Relaxed structures from a DFT study of these cases:
- an O vacancy with added 2 F near the interface of Si4O5N2 on Si(001)
- an O vacancy near the interface of Si4O5N2 on Si(001)

They can include metastable forms and reference structures, such as a clean host or a free molecule. Learned potentials proposed many of the starting structures, and made any amorphous part.

A periodic cell (F2H6N22O53Si154), relaxed in r2SCAN:
237
Lattice="11.5491 0 0 0 11.5491 0 -0.5436 -0.5228 28.8671" pbc="T T T"
O 10.895 7.32 0.172
O 3.297 11.328 0.33
O 0.385 11.351 0.297
Si 10.29 11.429 0.493
Si 2.183 3.562 0.636
Si 9.282 3.862 0.594
O 5.145 6.03 0.595
Si 4.94 11.262 0.63
Si 4.565 7.54 0.655
Si 5.192 3.295 0.823
Si 9.45 7.459 1.012
Si 2.265 7.587 1.017
Si 1.835 11.352 1.119
Si 9.553 1.795 1.813
O 5.553 8.078 1.835
Si 5.462 5.241 2.041
Si 1.779 5.522 2.015
Si 9.54 9.59 1.962
Si 5.481 1.467 2.132
Si 1.827 1.831 2.222
Si 9.353 5.531 2.246
Si 5.529 9.668 2.288
Si 1.811 9.423 2.377
Si 7.578 1.72 3.266
Si 11.348 1.857 3.409
Si 7.371 5.608 3.434
Si 11.393 5.554 3.424
Si 7.608 9.653 3.394
Si 3.636 5.554 3.503
Si 11.331 9.451 3.509
Si 3.688 1.724 3.624
Si 3.683 9.562 3.738
Si 7.492 3.645 4.74
Si 7.491 7.61 4.713
Si 7.58 -0.068 4.822
Si 11.353 7.492 4.807
Si 11.364 11.442 4.777
Si 3.697 3.68 4.916
Si 11.376 3.698 4.858
Si 3.694 7.506 4.871
Si 3.641 11.446 5.048
Si 9.408 7.519 6.132
Si 1.744 3.673 6.237
Si 5.642 3.659 6.222
Si 9.415 3.689 6.164
Si 1.733 7.523 6.183
Si 5.634 7.546 6.187
Si 1.668 11.425 6.25
Si 5.657 11.419 6.225
Si 9.482 11.43 6.188
Si 9.424 5.618 7.54
Si 1.714 9.463 7.53
Si 9.455 9.462 7.501
Si 1.728 1.768 7.611
Si 5.634 1.754 7.606
Si 9.465 1.777 7.566
Si 1.748 5.618 7.577
Si 5.652 5.615 7.556
Si 5.619 9.47 7.552
Si 3.682 1.735 8.924
Si 7.558 1.735 8.947
Si 3.701 5.618 8.917
Si 11.36 5.618 8.927
Si 3.651 9.479 8.869
Si 7.551 9.463 8.896
Si 11.366 9.465 8.9
Si 11.371 1.761 8.959
Si 7.542 5.613 8.952
Si -0.164 -0.185 10.308
Si -0.163 3.679 10.292
Si 3.692 3.661 10.26
Si 7.552 3.661 10.275
Si -0.16 7.571 10.277
Si 3.669 7.581 10.256
Si 7.55 7.567 10.282
Si 7.551 11.35 10.311
Si 3.666 11.359 10.285
Si 5.59 -0.202 11.639
Si 1.777 3.638 11.638
Si 5.621 3.645 11.607
Si 9.464 3.634 11.633
Si 5.598 7.641 11.603
Si 9.482 7.592 11.64
Si 1.768 -0.201 11.688
Si 9.476 -0.2 11.688
Si 1.76 7.538 11.664
Si 5.582 5.657 12.808
Si 9.528 5.609 12.865
Si 5.595 1.71 12.985
Si 9.451 1.725 13.038
Si 1.776 5.562 12.972
Si 1.752 1.726 13.051
Si 1.806 9.438 13.094
Si 5.631 9.502 13.112
Si 9.486 9.46 13.114
Si 7.544 5.763 14.03
Si -0.172 5.452 14.303
Si 3.753 5.599 14.263
Si -0.189 1.651 14.421
Si 3.708 1.722 14.389
Si 7.495 1.71 14.371
Si -0.114 9.364 14.472
Si 3.721 9.432 14.526
Si 7.568 9.621 14.523
Si 7.356 3.847 15.272
Si 7.559 7.537 15.577
Si 3.698 3.696 15.675
Si -0.029 7.333 15.69
Si -0.179 -0.259 15.838
Si 3.716 -0.137 15.839
Si -0.279 3.55 15.793
Si 3.799 7.412 15.802
Si 7.619 -0.006 16.063
Si 9.079 3.865 16.753
Si 5.65 4.428 16.787
Si 1.889 6.508 16.844
Si 9.498 7.092 16.797
Si 1.752 4.124 16.917
Si 5.811 6.777 16.931
H 1.739 1.655 17.031
Si 1.732 0.157 17.084
Si 5.569 -0.011 17.315
N 9.27 5.434 17.423
Si 9.673 -0.012 17.49
O 8.317 2.763 17.779
O 5.329 10.153 18.224
O 6.067 3.972 18.345
F 0.889 8.588 18.348
N 5.647 1.379 18.429
F 2.237 6.588 18.442
N 9.688 7.658 18.445
O 10.253 1.151 18.535
O 2.003 3.679 18.487
O 6.268 6.98 18.498
O 9.414 10.275 18.48
Si 6.916 2.611 18.607
Si 9.643 6.025 18.964
O 11.095 5.501 19.448
Si 9.328 8.981 19.446
Si 1.811 0.073 19.453
O 3.248 8.814 19.462
Si 4.352 10.012 19.537
N 3.539 -0.004 19.62
Si 4.533 1.4 19.796
Si 1.652 8.614 19.755
Si 7.096 7.07 19.894
Si 10.834 1.428 20.047
N 1.012 1.606 19.996
Si 1.925 3.139 20.014
N 7.743 8.68 20.041
O 7.417 2.322 20.108
N 8.437 5.923 20.145
N 1.175 10.208 20.288
N 3.477 2.609 20.577
O 1.195 7.296 20.651
O 7.485 -0.297 20.822
Si 0.41 5.812 20.788
O 10.322 9.149 20.775
O 5.319 9.703 20.801
O 10.114 2.629 20.879
O 1.358 4.446 20.909
H 6.088 6.838 20.93
O 10.506 0.139 20.963
Si 6.927 9.754 21.079
Si 7.032 1.208 21.246
Si -0.212 10.346 21.279
N 5.352 1.23 21.353
Si 8.985 5.674 21.751
N 10.726 5.913 22.028
H 2.869 0.606 22.085
Si 3.862 1.684 22.078
Si 9.24 2.715 22.272
O 8.597 4.195 22.284
O 7.998 1.673 22.454
O 8.072 6.738 22.56
O 7.229 9.297 22.618
O 0.329 10.497 22.805
Si 7.188 7.84 23.33
O 5.608 7.426 23.382
O 10.187 2.443 23.549
O 3.938 2.091 23.659
H 1.245 4.765 23.741
Si 10.948 6.201 23.72
O 10.8 7.785 24.08
Si 0.952 10.967 24.249
H 7.057 4.419 24.332
N 0.844 5.494 24.317
O 3.202 8.121 24.349
O 2.482 -0.02 24.364
O 9.632 5.578 24.459
Si 4.678 7.53 24.702
O 0.067 0.645 24.806
Si 3.56 1.075 24.917
N 7.814 7.779 24.926
Si 10.438 1.727 24.977
N 7.092 4.985 25.169
N 0.86 9.531 25.167
Si 8.368 6.118 25.322
O 4.885 0.29 25.424
O 4.573 6.047 25.39
Si 10.887 8.795 25.353
O 9.769 9.957 25.422
O 9.148 0.959 25.587
Si 2.177 8.541 25.56
N 5.357 8.637 25.83
O 10.864 2.885 26.005
Si 1.335 5.584 25.974
Si 7.038 8.854 26.044
N 7.247 10.574 26.026
O 3.011 1.984 26.136
Si 5.717 5.168 26.171
O 1.788 7.114 26.226
Si 8.872 11.049 26.236
O 2.464 4.505 26.403
Si 5.907 -0.061 26.654
O 10.849 7.958 26.732
O 2.947 9.413 26.669
N 5.087 3.694 26.795
N 8.855 6.181 26.948
Si 3.391 3.316 27.016
N -0.004 5.303 27.024
Si 4.439 9.12 27.184
O 6.468 1.317 27.297
Si -0.42 3.673 27.377
O 6.278 6.054 27.423
Si 10.441 6.55 27.434
O 7.436 8.403 27.562
O 9.215 -0.505 27.827
Si 6.075 2.774 27.924
N 5.089 10.555 27.888
Si 7.61 6.816 27.955
O 0.723 2.853 28.164
O 4.356 7.901 28.225
O 9.922 3.679 28.421
O 7.449 3.448 28.452
H 1.203 7.313 28.53
N 3.185 3 28.729

A periodic cell (F2H6N22O53Si154, charge +1, net moment 1 μB), relaxed in r2SCAN:
237
Lattice="11.5491 0 0 0 11.5491 0 -0.5436 -0.5228 28.8671" pbc="T T T"
O 10.915 7.301 0.172
O 0.398 11.341 0.301
O 3.309 11.321 0.332
Si 10.303 11.414 0.492
Si 2.198 3.546 0.639
Si 9.299 3.843 0.593
O 5.154 6.015 0.598
Si 4.95 11.244 0.634
Si 4.573 7.524 0.661
Si 5.207 3.277 0.828
Si 9.47 7.441 1.01
Si 2.271 7.58 1.014
Si 1.847 11.342 1.12
Si 9.559 1.78 1.814
O 5.544 8.059 1.857
Si 5.471 5.227 2.042
Si 1.785 5.514 2.009
Si 9.547 9.576 1.956
Si 5.487 1.45 2.14
Si 1.834 1.82 2.226
Si 9.366 5.515 2.244
Si 5.529 9.653 2.294
Si 1.816 9.414 2.379
Si 7.583 1.712 3.265
Si 11.351 1.849 3.41
Si 11.4 5.549 3.422
Si 7.38 5.602 3.427
Si 7.614 9.646 3.389
Si 3.638 5.549 3.498
Si 11.333 9.448 3.509
Si 3.692 1.716 3.627
Si 3.682 9.558 3.743
Si 7.491 3.642 4.733
Si 7.49 7.606 4.706
Si 7.577 -0.075 4.819
Si 11.351 7.488 4.804
Si 11.358 11.438 4.782
Si 3.691 3.678 4.91
Si 11.374 3.695 4.855
Si 3.689 7.5 4.867
Si 3.635 11.441 5.052
Si 9.403 7.52 6.128
Si 1.739 3.674 6.232
Si 5.636 3.664 6.209
Si 9.409 3.693 6.158
Si 1.728 7.523 6.18
Si 5.63 7.545 6.178
Si 5.652 11.416 6.221
Si 9.471 11.432 6.193
Si 1.66 11.425 6.253
Si 5.641 5.617 7.546
Si 9.411 5.621 7.536
Si 1.702 9.461 7.529
Si 5.608 9.466 7.546
Si 9.439 9.461 7.503
Si 1.716 1.774 7.608
Si 5.618 1.762 7.586
Si 9.447 1.788 7.564
Si 1.737 5.62 7.572
Si 3.673 1.747 8.914
Si 7.528 1.76 8.934
Si 3.691 5.624 8.909
Si 7.525 5.622 8.945
Si 11.347 5.624 8.919
Si 3.641 9.481 8.864
Si 7.532 9.462 8.899
Si 11.35 9.47 8.896
Si 11.356 1.773 8.952
Si -0.184 -0.173 10.296
Si 3.654 -0.178 10.267
Si 7.519 -0.175 10.28
Si -0.185 3.69 10.286
Si 3.681 3.671 10.255
Si 7.513 3.68 10.277
Si -0.183 7.575 10.271
Si 3.654 7.584 10.252
Si 7.521 7.562 10.291
Si 5.573 -0.177 11.623
Si 9.436 -0.173 11.649
Si 9.431 3.643 11.615
Si 1.763 3.652 11.62
Si 5.588 3.686 11.634
Si 5.566 7.642 11.622
Si 9.459 7.588 11.636
Si 1.756 -0.186 11.665
Si 1.74 7.549 11.651
Si 9.478 5.599 12.867
Si 5.514 5.684 12.883
Si 1.738 1.743 13.031
Si 5.585 1.73 12.979
Si 9.413 1.736 13.018
Si 1.746 5.572 12.958
Si 1.798 9.456 13.068
Si 5.624 9.531 13.091
Si 9.425 9.493 13.059
Si 7.507 5.78 14.059
Si -0.196 5.419 14.272
Si 3.644 5.666 14.347
Si -0.212 1.663 14.381
Si 7.476 1.717 14.377
Si 3.69 1.773 14.372
Si -0.169 9.421 14.367
Si 3.72 9.481 14.496
Si 7.547 9.625 14.519
Si 7.31 3.853 15.28
Si -0.181 7.369 15.508
Si 7.519 7.555 15.609
Si 3.681 3.73 15.717
Si -0.206 -0.247 15.805
Si 3.733 -0.088 15.818
Si 11.191 3.538 15.79
Si 3.773 7.514 15.859
Si 7.621 -0.013 16.057
Si 9.021 3.857 16.765
Si 5.634 4.439 16.832
Si 9.468 7.09 16.806
Si 1.679 7.307 16.881
H 1.706 1.712 16.985
Si 1.713 3.412 16.967
Si 5.78 6.797 16.976
Si 1.73 0.073 17.053
Si 5.585 -0.025 17.308
N 9.26 5.426 17.412
Si 9.675 -0.046 17.488
O 8.294 2.749 17.794
F 1.364 8.596 17.836
O 5.361 10.108 18.17
N 5.65 1.343 18.444
O 6.046 3.951 18.374
N 9.807 7.614 18.445
O 10.258 1.13 18.515
O 6.271 6.967 18.531
O 9.494 10.221 18.465
Si 6.9 2.59 18.634
O 1.983 3.618 18.55
Si 9.684 5.977 18.959
Si 1.84 -0.046 19.448
O 11.087 5.343 19.45
Si 9.403 8.929 19.446
O 3.378 8.697 19.495
Si 4.438 9.94 19.515
N 3.566 -0.101 19.6
Si 4.551 1.312 19.82
Si 7.134 7.054 19.912
Si 10.845 1.354 20.035
N 1.034 1.489 19.977
N 7.806 8.654 20.013
O 7.412 2.308 20.128
Si 1.934 3.015 20.08
N 8.47 5.905 20.135
N 1.194 10.072 20.226
O 1.3 7.075 20.436
Si 2.055 8.55 20.454
N 3.492 2.507 20.605
O 7.564 -0.314 20.809
Si 0.428 5.687 20.767
O 10.355 9.069 20.801
O 5.416 9.695 20.775
O 10.528 0.042 20.905
O 10.148 2.548 20.882
O 1.349 4.308 20.949
H 6.133 6.841 20.957
Si 7.017 9.732 21.07
Si 7.067 1.17 21.257
Si -0.176 10.271 21.264
N 5.384 1.143 21.362
Si 9.022 5.649 21.747
F 2.58 8.627 21.941
N 10.769 5.887 22.014
H 2.928 0.49 22.103
Si 3.9 1.587 22.11
Si 9.275 2.678 22.277
O 8.643 4.161 22.254
O 8.025 1.647 22.465
O 8.104 6.71 22.551
O 7.302 9.267 22.604
O 0.385 10.472 22.772
Si 7.228 7.816 23.334
O 5.644 7.422 23.386
O 10.224 2.417 23.548
O 3.965 2.035 23.668
Si 10.982 6.179 23.717
H 1.273 4.736 23.757
O 10.822 7.764 24.061
Si 0.988 10.925 24.241
H 7.085 4.382 24.334
N 0.875 5.476 24.32
O 2.513 -0.06 24.378
O 9.66 5.553 24.442
O 3.239 8.076 24.396
Si 4.717 7.501 24.716
O 0.092 0.604 24.778
Si 3.585 1.032 24.942
N 7.849 7.749 24.928
Si 10.474 1.692 24.975
N 7.127 4.947 25.171
N 0.887 9.492 25.158
Si 8.4 6.083 25.323
Si 10.91 8.764 25.346
O 4.914 0.258 25.441
O 4.615 6.01 25.383
O 9.797 9.931 25.418
O 9.178 0.931 25.577
Si 2.205 8.509 25.581
N 5.392 8.608 25.845
O 10.905 2.847 26.001
Si 1.359 5.559 25.983
N 7.276 10.546 26.03
O 3.032 1.954 26.146
Si 7.071 8.826 26.051
Si 5.75 5.133 26.173
Si 8.9 11.024 26.234
O 1.804 7.087 26.251
O 2.489 4.476 26.4
Si 5.939 -0.09 26.67
O 10.867 7.922 26.719
O 2.97 9.391 26.687
N 5.111 3.662 26.798
N 8.881 6.143 26.948
Si 3.413 3.291 27.021
N 0.018 5.27 27.028
Si 4.466 9.096 27.192
O 6.5 1.289 27.311
Si -0.399 3.64 27.377
O 6.304 6.023 27.425
Si 10.464 6.519 27.435
O 7.476 8.373 27.564
O 9.239 11.028 27.824
Si 6.096 2.746 27.932
N 5.116 10.531 27.901
Si 7.637 6.784 27.954
O 0.743 2.822 28.168
O 4.387 7.88 28.236
O 9.937 3.642 28.413
O 7.462 3.433 28.459
H 1.207 7.316 28.53
N 3.202 2.983 28.735

A periodic cell (F2H6N22O53Si154, charge +2), relaxed in r2SCAN:
237
Lattice="11.5491 0 0 0 11.5491 0 -0.5436 -0.5228 28.8671" pbc="T T T"
O 10.904 7.299 0.174
O 0.385 11.342 0.327
O 3.302 11.327 0.363
Si 10.287 11.421 0.484
Si 2.189 3.541 0.623
Si 9.286 3.847 0.579
O 5.145 6.012 0.607
Si 4.949 11.257 0.619
Si 4.575 7.527 0.654
Si 5.196 3.271 0.808
Si 9.456 7.442 0.997
Si 2.269 7.577 1.007
Si 1.836 11.345 1.128
Si 9.547 1.787 1.823
O 5.552 8.068 1.847
Si 5.465 5.222 2.043
Si 1.783 5.513 2.023
Si 9.531 9.575 1.962
Si 5.489 1.459 2.149
Si 1.821 1.831 2.244
Si 9.362 5.519 2.243
Si 5.528 9.653 2.303
Si 1.805 9.399 2.389
Si 7.581 1.713 3.274
Si 11.34 1.855 3.414
Si 11.393 5.545 3.422
Si 7.379 5.595 3.428
Si 7.608 9.65 3.402
Si 3.635 5.536 3.501
Si 11.319 9.457 3.507
Si 3.69 1.715 3.624
Si 3.67 9.553 3.744
Si 7.49 3.644 4.746
Si 7.489 7.604 4.711
Si 7.578 -0.072 4.832
Si 11.352 7.49 4.809
Si 11.356 11.439 4.794
Si 3.689 3.674 4.926
Si 11.368 3.7 4.869
Si 3.692 7.491 4.877
Si 3.637 11.433 5.058
Si 9.401 7.526 6.13
Si 9.469 -0.111 6.2
Si 1.738 3.672 6.239
Si 5.637 3.66 6.218
Si 9.408 3.692 6.167
Si 1.729 7.527 6.182
Si 5.633 7.547 6.184
Si 5.653 11.42 6.226
Si 1.66 11.429 6.257
Si 9.417 5.623 7.537
Si 1.713 9.464 7.537
Si 9.444 9.468 7.507
Si 1.722 1.774 7.618
Si 5.618 1.761 7.599
Si 9.452 1.788 7.575
Si 1.74 5.62 7.575
Si 5.637 5.617 7.55
Si 5.612 9.473 7.551
Si 3.676 1.745 8.925
Si 7.533 1.749 8.94
Si 3.692 5.628 8.912
Si 7.529 5.625 8.94
Si 11.349 5.628 8.919
Si 3.65 9.488 8.873
Si 7.535 9.479 8.902
Si 11.354 9.477 8.897
Si 11.36 1.77 8.957
Si -0.171 -0.171 10.302
Si 3.662 -0.174 10.284
Si 7.525 -0.171 10.308
Si -0.174 3.692 10.282
Si 3.679 3.675 10.255
Si 7.517 3.676 10.264
Si -0.171 7.578 10.263
Si 3.659 7.586 10.25
Si 7.528 7.573 10.27
Si 9.435 3.636 11.602
Si 1.766 3.654 11.629
Si 5.597 3.678 11.622
Si 9.461 7.602 11.617
Si 5.584 7.654 11.607
Si 1.761 -0.18 11.682
Si 5.572 -0.172 11.658
Si 9.456 -0.168 11.667
Si 1.747 7.556 11.65
Si 9.479 5.606 12.822
Si 5.536 5.687 12.837
Si 1.746 1.748 13.043
Si 9.448 1.748 13.032
Si 5.568 1.751 13.005
Si 1.756 5.583 12.951
Si 1.808 9.454 13.073
Si 5.616 9.515 13.107
Si 9.449 9.487 13.062
Si 7.521 5.777 14.04
Si -0.219 5.425 14.237
Si 3.696 5.659 14.304
Si -0.186 1.688 14.43
Si 7.492 1.725 14.371
Si 3.673 1.788 14.423
Si -0.153 9.415 14.392
Si 3.712 9.457 14.527
Si 7.56 9.624 14.512
Si 7.336 3.858 15.275
Si -0.124 7.354 15.508
Si 7.541 7.549 15.589
Si 3.632 3.775 15.723
Si -0.177 -0.249 15.804
Si 3.718 -0.108 15.822
Si -0.263 3.593 15.811
Si 3.752 7.466 15.864
Si 7.629 -0.009 16.042
Si 9.072 3.863 16.755
Si 5.633 4.437 16.797
Si 1.708 6.763 16.84
Si 9.502 7.084 16.792
Si 1.719 4.299 17.035
Si 5.792 6.791 16.952
Si 1.735 0.139 17.065
H 1.71 1.639 17.055
Si 5.583 -0.026 17.294
N 9.304 5.428 17.415
Si 9.69 -0.035 17.48
O 8.307 2.759 17.764
F 1.388 7.563 18.206
O 5.372 10.108 18.157
O 6.054 3.951 18.337
N 5.657 1.346 18.417
N 9.795 7.638 18.421
O 10.255 1.14 18.504
O 1.991 3.7 18.538
O 6.292 6.958 18.502
O 9.475 10.237 18.451
Si 6.91 2.593 18.607
Si 9.716 6.007 18.963
Si 1.839 -0.059 19.422
Si 9.39 8.944 19.431
O 11.146 5.439 19.461
O 3.368 8.707 19.456
Si 4.435 9.944 19.497
N 3.57 -0.096 19.584
Si 4.547 1.323 19.791
Si 7.142 7.051 19.891
Si 10.863 1.363 20.021
N 1.044 1.501 19.954
Si 1.932 3.042 20.033
N 7.798 8.655 20
O 7.42 2.304 20.1
N 8.492 5.916 20.127
N 1.194 10.047 20.21
Si 2.098 8.557 20.494
N 3.493 2.523 20.568
O 1.357 7.086 20.692
O 7.556 -0.317 20.797
Si 0.452 5.701 20.826
O 10.338 9.073 20.786
O 5.408 9.69 20.76
O 10.546 0.045 20.887
O 10.149 2.551 20.869
H 6.14 6.824 20.932
O 1.339 4.298 20.967
Si 7.006 9.731 21.056
Si 7.061 1.172 21.233
Si -0.174 10.262 21.239
N 5.379 1.157 21.338
Si 9.014 5.64 21.742
F 2.734 8.768 21.927
N 10.751 5.867 22.035
H 2.912 0.514 22.08
Si 3.89 1.606 22.074
O 8.624 4.153 22.244
Si 9.267 2.674 22.256
O 8.02 1.641 22.444
O 8.091 6.689 22.562
O 7.291 9.257 22.592
O 0.378 10.449 22.758
Si 7.216 7.809 23.32
O 5.63 7.417 23.384
O 10.207 2.42 23.539
O 3.958 2.038 23.646
H 1.297 4.769 23.746
Si 10.965 6.166 23.725
O 10.8 7.751 24.077
Si 0.977 10.917 24.217
H 7.07 4.384 24.336
N 0.864 5.473 24.33
O 2.501 -0.063 24.365
O 3.218 8.073 24.4
O 9.653 5.537 24.468
Si 4.7 7.504 24.705
O 0.076 0.593 24.76
Si 3.573 1.035 24.909
N 7.831 7.747 24.924
Si 10.467 1.689 24.954
N 7.113 4.945 25.177
N 0.872 9.493 25.157
Si 8.385 6.084 25.318
Si 10.898 8.763 25.346
O 4.899 0.263 25.435
O 4.598 6.017 25.389
O 9.781 9.927 25.425
O 9.172 0.936 25.581
Si 2.186 8.51 25.58
N 5.377 8.614 25.838
O 10.909 2.837 25.991
Si 1.346 5.564 25.983
Si 7.059 8.827 26.039
N 7.265 10.549 26.03
O 3.023 1.955 26.127
Si 5.736 5.14 26.168
Si 8.89 11.028 26.224
O 1.791 7.09 26.267
O 2.474 4.482 26.419
Si 5.928 -0.084 26.651
O 10.855 7.931 26.732
O 2.95 9.39 26.695
N 5.097 3.666 26.796
Si 3.401 3.286 26.998
N 0.003 5.271 27.031
N 8.863 6.148 26.951
Si 4.451 9.1 27.179
O 6.493 1.289 27.308
Si -0.414 3.639 27.358
O 6.284 6.021 27.434
Si 10.449 6.523 27.429
O 7.453 8.379 27.562
O 9.229 11.035 27.825
Si 6.084 2.747 27.912
Si 7.617 6.791 27.943
N 5.1 10.539 27.896
O 0.719 2.823 28.174
O 4.38 7.894 28.241
O 9.919 3.628 28.399
O 7.438 3.438 28.472
H 1.195 7.314 28.529
N 3.189 2.97 28.728

A periodic cell (F2H6N22O53Si154), relaxed in r2SCAN:
237
Lattice="11.5491 0 0 0 11.5491 0 -0.5436 -0.5228 28.8671" pbc="T T T"
O 10.908 7.305 0.172
O 0.392 11.347 0.296
O 3.303 11.326 0.328
Si 10.297 11.42 0.49
Si 2.191 3.551 0.636
Si 9.292 3.847 0.587
O 5.143 6.02 0.593
Si 4.945 11.251 0.628
Si 4.567 7.531 0.655
Si 5.197 3.28 0.825
Si 9.462 7.45 1.01
Si 2.266 7.585 1.015
Si 1.842 11.348 1.117
Si 9.556 1.786 1.812
O 5.547 8.067 1.844
Si 5.464 5.231 2.038
Si 1.783 5.518 2.011
Si 9.544 9.583 1.957
Si 5.483 1.455 2.135
Si 1.83 1.826 2.223
Si 9.363 5.52 2.239
Si 5.528 9.66 2.287
Si 1.812 9.42 2.377
Si 7.579 1.717 3.263
Si 11.349 1.856 3.408
Si 7.376 5.605 3.424
Si 11.397 5.555 3.423
Si 7.611 9.652 3.388
Si 3.637 5.554 3.5
Si 11.332 9.454 3.509
Si 3.689 1.722 3.624
Si 3.682 9.563 3.737
Si 7.491 3.646 4.734
Si 7.49 7.61 4.705
Si 7.577 -0.069 4.818
Si 11.35 7.495 4.806
Si 11.359 11.445 4.779
Si 3.692 3.682 4.911
Si 11.373 3.7 4.856
Si 3.691 7.508 4.868
Si 3.635 11.446 5.046
Si 9.402 7.528 6.131
Si 9.473 -0.11 6.189
Si 1.74 3.678 6.233
Si 5.637 3.667 6.212
Si 9.409 3.696 6.16
Si 1.729 7.531 6.181
Si 5.632 7.553 6.181
Si 5.651 11.423 6.217
Si 1.662 11.432 6.25
Si 5.644 5.623 7.547
Si 9.414 5.626 7.536
Si 1.705 9.471 7.53
Si 5.611 9.478 7.547
Si 9.441 9.473 7.504
Si 1.72 1.777 7.609
Si 5.621 1.763 7.59
Si 9.451 1.789 7.566
Si 1.741 5.625 7.572
Si 3.676 1.75 8.918
Si 7.533 1.754 8.938
Si 3.694 5.63 8.91
Si 7.529 5.625 8.944
Si 11.351 5.629 8.919
Si 3.644 9.493 8.867
Si 7.534 9.483 8.901
Si 11.354 9.48 8.898
Si 11.361 1.776 8.954
Si 3.659 7.593 10.249
Si -0.176 -0.167 10.305
Si 3.659 -0.172 10.28
Si 7.523 -0.168 10.311
Si -0.177 3.694 10.287
Si 3.683 3.675 10.256
Si 7.519 3.676 10.27
Si -0.175 7.583 10.267
Si 7.529 7.578 10.275
Si 9.435 3.64 11.609
Si 1.768 3.656 11.628
Si 5.597 3.68 11.625
Si 1.747 7.555 11.649
Si 9.462 7.603 11.622
Si 5.581 7.657 11.605
Si 1.762 -0.175 11.679
Si 5.567 -0.168 11.656
Si 9.454 -0.162 11.674
Si 9.478 5.609 12.833
Si 5.543 5.692 12.841
Si 5.567 1.75 13.01
Si 1.744 1.752 13.049
Si 9.444 1.755 13.043
Si 1.756 5.582 12.957
Si 1.805 9.458 13.073
Si 5.616 9.519 13.11
Si 9.448 9.49 13.07
Si 7.519 5.781 14.042
Si -0.218 5.429 14.239
Si 3.7 5.659 14.3
Si -0.185 1.695 14.43
Si 7.487 1.731 14.373
Si 3.674 1.792 14.421
Si -0.15 9.417 14.391
Si 3.711 9.457 14.525
Si 7.558 9.626 14.514
Si 7.34 3.864 15.284
Si -0.125 7.359 15.514
Si 7.542 7.552 15.597
Si 3.633 3.78 15.728
Si -0.182 -0.245 15.808
Si 3.72 -0.105 15.822
Si -0.268 3.596 15.82
Si 3.751 7.466 15.864
Si 7.628 -0.004 16.046
Si 9.076 3.87 16.752
Si 5.631 4.439 16.797
Si 1.71 6.763 16.836
Si 9.502 7.091 16.789
Si 5.79 6.791 16.948
Si 1.717 4.303 17.029
Si 1.735 0.144 17.057
H 1.718 1.644 17.069
Si 5.585 -0.022 17.287
N 9.303 5.436 17.422
Si 9.684 -0.031 17.472
O 8.311 2.768 17.777
F 1.4 7.552 18.218
O 5.375 10.116 18.165
O 6.049 3.956 18.347
N 5.658 1.349 18.422
N 9.798 7.644 18.427
O 10.254 1.142 18.507
O 1.989 3.713 18.544
O 6.284 6.962 18.509
O 9.475 10.247 18.462
Si 6.91 2.6 18.605
Si 9.717 6.013 18.96
Si 1.838 -0.053 19.408
Si 9.391 8.95 19.43
O 11.145 5.443 19.469
O 3.369 8.713 19.462
Si 4.436 9.952 19.498
N 3.568 -0.091 19.592
Si 4.547 1.328 19.788
Si 7.142 7.055 19.887
Si 10.862 1.367 20.017
N 1.043 1.507 19.957
Si 1.931 3.048 20.03
N 7.798 8.659 20.003
O 7.417 2.31 20.104
N 8.494 5.922 20.13
N 1.19 10.052 20.205
Si 2.094 8.564 20.49
N 3.491 2.528 20.569
O 1.357 7.092 20.702
O 7.555 -0.313 20.804
Si 0.452 5.705 20.83
O 10.335 9.081 20.793
O 5.406 9.695 20.765
O 10.547 0.054 20.893
O 10.149 2.555 20.871
H 6.147 6.829 20.936
O 1.34 4.302 20.975
Si 7.005 9.734 21.057
Si 7.058 1.177 21.232
Si -0.173 10.27 21.237
N 5.377 1.161 21.34
Si 9.015 5.646 21.742
F 2.727 8.778 21.927
N 10.751 5.87 22.039
H 2.91 0.517 22.08
Si 3.887 1.609 22.072
O 8.625 4.158 22.245
Si 9.267 2.678 22.256
O 8.018 1.647 22.445
O 8.093 6.694 22.563
O 7.29 9.261 22.593
O 0.383 10.458 22.756
Si 7.217 7.813 23.324
O 5.632 7.417 23.384
O 10.206 2.423 23.541
O 3.956 2.044 23.643
Si 10.964 6.171 23.728
H 1.28 4.756 23.751
O 10.803 7.757 24.074
Si 0.98 10.923 24.217
H 7.077 4.387 24.34
N 0.864 5.476 24.328
O 2.503 -0.054 24.365
O 3.223 8.071 24.393
O 9.651 5.544 24.467
Si 4.705 7.504 24.709
O 0.079 0.599 24.756
Si 3.577 1.044 24.914
N 7.834 7.753 24.924
Si 10.468 1.694 24.959
N 7.115 4.952 25.177
N 0.877 9.496 25.15
Si 8.386 6.091 25.325
Si 10.9 8.768 25.347
O 4.904 0.27 25.429
O 4.604 6.017 25.388
O 9.785 9.933 25.422
O 9.176 0.937 25.58
Si 2.192 8.512 25.575
N 5.379 8.617 25.836
O 10.912 2.844 25.99
Si 1.349 5.564 25.985
Si 7.059 8.833 26.042
N 7.266 10.555 26.024
O 3.026 1.966 26.125
Si 5.739 5.14 26.176
Si 8.891 11.03 26.232
O 1.793 7.093 26.255
O 2.48 4.485 26.408
Si 5.926 -0.081 26.657
O 10.86 7.933 26.727
O 2.958 9.397 26.68
N 5.101 3.669 26.798
Si 3.404 3.293 27.013
N 0.004 5.275 27.026
N 8.868 6.157 26.952
Si 4.454 9.104 27.184
O 6.489 1.296 27.304
Si -0.408 3.641 27.366
O 6.294 6.031 27.428
Si 10.454 6.527 27.435
O 7.458 8.384 27.559
O 9.227 11.032 27.824
Si 6.085 2.751 27.929
N 5.103 10.54 27.891
Si 7.624 6.797 27.955
O 0.73 2.83 28.169
O 4.374 7.887 28.228
O 9.918 3.635 28.391
O 7.448 3.439 28.463
H 1.201 7.317 28.531
N 3.193 2.981 28.728
